Relaxed structures from a DFT study of AlI adsorbed on Al-terminated θ-CuAl2(001)

They can include metastable forms and reference structures, such as a clean host or a free molecule. Learned potentials proposed many of the starting structures, and made any amorphous part.

A slab (Al65Cu24I), relaxed in rev-vdW-DF2 with the first 48 atoms held:
90
Lattice="12.0884 0 0 0 12.0884 0 0 0 25" pbc="T T F"
Al 3.979 0.957 6
Al 10.023 0.957 6
Al 0.957 2.065 6
Al 7.001 2.065 6
Al 5.088 3.979 6
Al 11.132 3.979 6
Al 2.065 5.088 6
Al 8.11 5.088 6
Al 3.979 7.001 6
Al 10.023 7.001 6
Al 0.957 8.11 6
Al 7.001 8.11 6
Al 5.088 10.023 6
Al 11.132 10.023 6
Al 2.065 11.132 6
Al 8.11 11.132 6
Cu 0 0 7.218
Cu 6.044 0 7.218
Cu 3.022 3.022 7.218
Cu 9.066 3.022 7.218
Cu 0 6.044 7.218
Cu 6.044 6.044 7.218
Cu 3.022 9.066 7.218
Cu 9.066 9.066 7.218
Al 2.065 0.957 8.435
Al 8.11 0.957 8.435
Al 5.088 2.065 8.435
Al 11.132 2.065 8.435
Al 0.957 3.979 8.435
Al 7.001 3.979 8.435
Al 3.979 5.088 8.435
Al 10.023 5.088 8.435
Al 2.065 7.001 8.435
Al 8.11 7.001 8.435
Al 5.088 8.11 8.435
Al 11.132 8.11 8.435
Al 0.957 10.023 8.435
Al 7.001 10.023 8.435
Al 3.979 11.132 8.435
Al 10.023 11.132 8.435
Cu 0 0 9.653
Cu 6.044 0 9.653
Cu 3.022 3.022 9.653
Cu 9.066 3.022 9.653
Cu 0 6.044 9.653
Cu 6.044 6.044 9.653
Cu 3.022 9.066 9.653
Cu 9.066 9.066 9.653
Al 3.954 0.936 10.792
Al 10.008 0.945 10.82
Al 0.949 2.088 10.802
Al 6.986 2.076 10.816
Al 5.09 3.975 10.818
Al 11.144 3.981 10.822
Al 2.082 5.114 10.784
Al 8.111 5.105 10.822
Al 3.979 7.009 10.826
Al 10.007 7.003 10.814
Al 0.947 8.121 10.846
Al 6.968 8.125 10.788
Al 11.149 10.02 10.804
Al 8.111 11.132 10.826
Al 5.049 9.996 10.88
Al 2.061 11.116 10.867
Cu -0.001 0.028 12.125
Cu 3.024 3.036 12.104
Cu 9.067 3.031 12.133
Cu 6.029 6.041 12.129
Cu 12.072 6.075 12.123
Cu 2.967 9.027 12.126
Cu 9.045 9.073 12.111
Cu 6.055 12.068 12.132
Al 8.171 0.904 13.093
Al 2.086 0.975 13.078
Al 5.088 2.062 13.108
Al 11.197 2.154 13.084
Al 6.944 3.919 13.093
Al 0.97 4.015 13.115
Al 3.905 5.147 13.059
Al 9.955 5.165 13.09
Al 8.087 7.015 13.117
Al 11.16 8.21 13.074
Al 6.892 9.884 13.054
Al 10.028 11.132 13.121
Al 3.977 11.242 13.211
Al 1.999 6.932 13.278
Al 5.013 7.99 13.334
Al 0.923 10.12 13.28
Al 3.084 9.24 14.731
I 1.58 7.281 16.043

A slab (Al65Cu24I), relaxed in rev-vdW-DF2 with the first 48 atoms held:
90
Lattice="12.0884 0 0 0 12.0884 0 0 0 25" pbc="T T F"
Al 3.979 0.957 6
Al 10.023 0.957 6
Al 0.957 2.065 6
Al 7.001 2.065 6
Al 5.088 3.979 6
Al 11.132 3.979 6
Al 2.065 5.088 6
Al 8.11 5.088 6
Al 3.979 7.001 6
Al 10.023 7.001 6
Al 0.957 8.11 6
Al 7.001 8.11 6
Al 5.088 10.023 6
Al 11.132 10.023 6
Al 2.065 11.132 6
Al 8.11 11.132 6
Cu 0 0 7.218
Cu 6.044 0 7.218
Cu 3.022 3.022 7.218
Cu 9.066 3.022 7.218
Cu 0 6.044 7.218
Cu 6.044 6.044 7.218
Cu 3.022 9.066 7.218
Cu 9.066 9.066 7.218
Al 2.065 0.957 8.435
Al 8.11 0.957 8.435
Al 5.088 2.065 8.435
Al 11.132 2.065 8.435
Al 0.957 3.979 8.435
Al 7.001 3.979 8.435
Al 3.979 5.088 8.435
Al 10.023 5.088 8.435
Al 2.065 7.001 8.435
Al 8.11 7.001 8.435
Al 5.088 8.11 8.435
Al 11.132 8.11 8.435
Al 0.957 10.023 8.435
Al 7.001 10.023 8.435
Al 3.979 11.132 8.435
Al 10.023 11.132 8.435
Cu 0 0 9.653
Cu 6.044 0 9.653
Cu 3.022 3.022 9.653
Cu 9.066 3.022 9.653
Cu 0 6.044 9.653
Cu 6.044 6.044 9.653
Cu 3.022 9.066 9.653
Cu 9.066 9.066 9.653
Al 3.963 0.959 10.813
Al 10.022 0.963 10.824
Al 0.922 2.083 10.788
Al 6.992 2.076 10.846
Al 5.106 3.975 10.804
Al 2.067 5.088 10.826
Al 3.964 6.989 10.819
Al 9.999 6.983 10.791
Al 0.942 8.12 10.818
Al 6.993 8.132 10.8
Al 5.1 10.025 10.824
Al 11.134 10.019 10.82
Al 2.067 11.149 10.822
Al 8.126 11.157 10.784
Al 11.091 3.954 10.887
Al 8.107 5.073 10.866
Cu 6.028 0.03 12.124
Cu 3.002 3.03 12.111
Cu 9.011 2.981 12.127
Cu 0.009 6.024 12.134
Cu 6.043 6.071 12.123
Cu 3.024 9.076 12.133
Cu 9.068 9.082 12.103
Cu 12.073 12.083 12.127
Al 2.039 0.974 13.117
Al 5.115 2.164 13.075
Al 0.852 3.843 13.055
Al 3.982 5.091 13.119
Al 2.126 6.95 13.094
Al 8.124 7.026 13.08
Al 11.131 8.109 13.107
Al 5.152 8.194 13.085
Al 0.901 9.963 13.092
Al 7.012 10.056 13.114
Al 3.907 11.213 13.089
Al 9.948 11.193 13.061
Al 10.016 5.207 13.214
Al 8.041 0.888 13.281
Al 11.064 1.945 13.325
Al 6.967 4.073 13.274
Al 9.136 3.194 14.722
I 7.62 1.266 16.052

A slab (Al65Cu24I), relaxed in rev-vdW-DF2 with the first 48 atoms held:
90
Lattice="12.0884 0 0 0 12.0884 0 0 0 25" pbc="T T F"
Al 3.979 0.957 6
Al 10.023 0.957 6
Al 0.957 2.065 6
Al 7.001 2.065 6
Al 5.088 3.979 6
Al 11.132 3.979 6
Al 2.065 5.088 6
Al 8.11 5.088 6
Al 3.979 7.001 6
Al 10.023 7.001 6
Al 0.957 8.11 6
Al 7.001 8.11 6
Al 5.088 10.023 6
Al 11.132 10.023 6
Al 2.065 11.132 6
Al 8.11 11.132 6
Cu 0 0 7.218
Cu 6.044 0 7.218
Cu 3.022 3.022 7.218
Cu 9.066 3.022 7.218
Cu 0 6.044 7.218
Cu 6.044 6.044 7.218
Cu 3.022 9.066 7.218
Cu 9.066 9.066 7.218
Al 2.065 0.957 8.435
Al 8.11 0.957 8.435
Al 5.088 2.065 8.435
Al 11.132 2.065 8.435
Al 0.957 3.979 8.435
Al 7.001 3.979 8.435
Al 3.979 5.088 8.435
Al 10.023 5.088 8.435
Al 2.065 7.001 8.435
Al 8.11 7.001 8.435
Al 5.088 8.11 8.435
Al 11.132 8.11 8.435
Al 0.957 10.023 8.435
Al 7.001 10.023 8.435
Al 3.979 11.132 8.435
Al 10.023 11.132 8.435
Cu 0 0 9.653
Cu 6.044 0 9.653
Cu 3.022 3.022 9.653
Cu 9.066 3.022 9.653
Cu 0 6.044 9.653
Cu 6.044 6.044 9.653
Cu 3.022 9.066 9.653
Cu 9.066 9.066 9.653
Al 3.957 0.949 10.802
Al 10.012 0.948 10.847
Al 0.931 2.082 10.784
Al 5.107 3.954 10.791
Al 11.125 3.979 10.825
Al 2.07 5.089 10.819
Al 3.968 6.986 10.818
Al 10.007 6.968 10.789
Al 0.94 8.111 10.822
Al 7.001 8.112 10.825
Al 5.099 10.009 10.82
Al 11.13 10.007 10.814
Al 2.063 11.144 10.822
Al 8.112 11.149 10.803
Al 7.016 2.062 10.866
Al 8.136 5.049 10.881
Cu 6.016 0 12.125
Cu 3.008 3.023 12.104
Cu 9.106 2.968 12.126
Cu 0.004 6.028 12.129
Cu 6.063 6.056 12.132
Cu 9.06 9.046 12.111
Cu 3.013 9.066 12.133
Cu 12.057 12.072 12.123
Al 2.03 0.969 13.116
Al 5.07 2.087 13.079
Al 0.897 3.905 13.06
Al 3.982 5.086 13.108
Al 2.126 6.943 13.093
Al 8.246 6.895 13.054
Al 11.118 8.086 13.116
Al 5.142 8.172 13.092
Al 0.879 9.954 13.09
Al 7.002 10.03 13.121
Al 3.891 11.196 13.085
Al 9.922 11.161 13.073
Al 6.891 3.978 13.213
Al 8.012 0.924 13.279
Al 11.2 1.998 13.278
Al 10.141 5.016 13.33
Al 8.894 3.085 14.727
I 10.842 1.581 16.048

A slab (Al65Cu24I), relaxed in rev-vdW-DF2 with the first 48 atoms held:
90
Lattice="12.0884 0 0 0 12.0884 0 0 0 25" pbc="T T F"
Al 3.979 0.957 6
Al 10.023 0.957 6
Al 0.957 2.065 6
Al 7.001 2.065 6
Al 5.088 3.979 6
Al 11.132 3.979 6
Al 2.065 5.088 6
Al 8.11 5.088 6
Al 3.979 7.001 6
Al 10.023 7.001 6
Al 0.957 8.11 6
Al 7.001 8.11 6
Al 5.088 10.023 6
Al 11.132 10.023 6
Al 2.065 11.132 6
Al 8.11 11.132 6
Cu 0 0 7.218
Cu 6.044 0 7.218
Cu 3.022 3.022 7.218
Cu 9.066 3.022 7.218
Cu 0 6.044 7.218
Cu 6.044 6.044 7.218
Cu 3.022 9.066 7.218
Cu 9.066 9.066 7.218
Al 2.065 0.957 8.435
Al 8.11 0.957 8.435
Al 5.088 2.065 8.435
Al 11.132 2.065 8.435
Al 0.957 3.979 8.435
Al 7.001 3.979 8.435
Al 3.979 5.088 8.435
Al 10.023 5.088 8.435
Al 2.065 7.001 8.435
Al 8.11 7.001 8.435
Al 5.088 8.11 8.435
Al 11.132 8.11 8.435
Al 0.957 10.023 8.435
Al 7.001 10.023 8.435
Al 3.979 11.132 8.435
Al 10.023 11.132 8.435
Cu 0 0 9.653
Cu 6.044 0 9.653
Cu 3.022 3.022 9.653
Cu 9.066 3.022 9.653
Cu 0 6.044 9.653
Cu 6.044 6.044 9.653
Cu 3.022 9.066 9.653
Cu 9.066 9.066 9.653
Al 3.971 0.947 10.826
Al 9.992 0.93 10.806
Al 0.937 2.085 10.816
Al 6.992 2.081 10.806
Al 5.106 3.971 10.801
Al 11.128 3.982 10.836
Al 2.093 5.119 10.806
Al 8.111 5.114 10.823
Al 4.009 7.028 10.832
Al 9.997 6.999 10.823
Al 0.942 8.119 10.806
Al 11.139 10.004 10.8
Al 2.075 11.139 10.826
Al 8.083 11.102 10.832
Al 7.006 8.105 10.95
Al 5.121 9.99 10.857
Cu 6.036 0.006 12.122
Cu 3.025 3.03 12.124
Cu 9.069 3.028 12.126
Cu 12.083 6.041 12.126
Cu 6.057 6.054 12.119
Cu 3.017 9.075 12.122
Cu 9.057 9.053 12.119
Cu 12.081 12.086 12.124
Al 2.108 0.915 13.093
Al 8.145 0.95 13.095
Al 5.134 2.126 13.097
Al 11.165 2.094 13.098
Al 0.927 3.946 13.098
Al 6.995 3.985 13.13
Al 3.966 5.098 13.105
Al 9.91 5.2 13.068
Al 2.071 6.966 13.096
Al 11.128 8.117 13.13
Al 0.898 9.978 13.098
Al 3.964 11.147 13.129
Al 10.013 11.144 13.105
Al 4.793 7.872 13.386
Al 7.235 10.315 13.385
Al 8.047 7.063 13.459
Al 6.623 8.486 15.151
I 6.3 8.81 17.633
